Relaxed surfaces of V5S6 (C2/m)

Miller indices refer to the conventional cell with roughly a = 13.1 Å, b = 3.4 Å, c = 8.2 Å, beta = 105.4°. A slab's termination, or an adsorbate's site, needn't be the most stable one. Unless it was free, the lattice is the bulk crystal's, which may come from another functional.

A (001) slab (24 S and 20 V atoms), relaxed in r2SCAN:
44
Lattice="6.8848 0 0 1.6805 6.5198 0 0 0 28.5531" pbc="T T F"
S 1.742 1.347 7.272
S 5.184 1.347 7.272
V 3.489 3.012 7.778
V 6.932 3.012 7.778
S 1.76 4.693 7.762
S 5.203 4.693 7.762
V 3.441 0.391 8.754
V 6.884 0.391 8.754
S 3.432 2.542 10.088
S 6.874 2.542 10.088
V 1.696 4.341 10.235
V 5.139 4.341 10.235
S 3.406 6.13 10.42
S 6.848 6.13 10.42
V 1.725 1.757 11.712
V 5.167 1.757 11.712
S 1.641 3.975 12.668
S 5.084 3.975 12.668
V 3.354 5.618 12.871
V 6.796 5.618 12.871
S 3.425 0.881 13.203
S 6.867 0.881 13.203
S 3.426 5.581 15.35
S 6.868 5.581 15.35
V 3.497 0.844 15.682
V 6.939 0.844 15.682
S 1.767 2.487 15.885
S 5.209 2.487 15.885
V 1.684 4.705 16.841
V 5.126 4.705 16.841
S 3.445 0.332 18.133
S 6.887 0.332 18.133
V 1.712 2.121 18.318
V 5.154 2.121 18.318
S 3.419 3.92 18.465
S 6.861 3.92 18.465
V 3.409 6.072 19.799
V 6.852 6.072 19.799
S 1.648 1.769 20.791
S 5.09 1.769 20.791
V 3.361 3.45 20.775
V 6.804 3.45 20.775
S 1.667 5.116 21.281
S 5.109 5.116 21.281
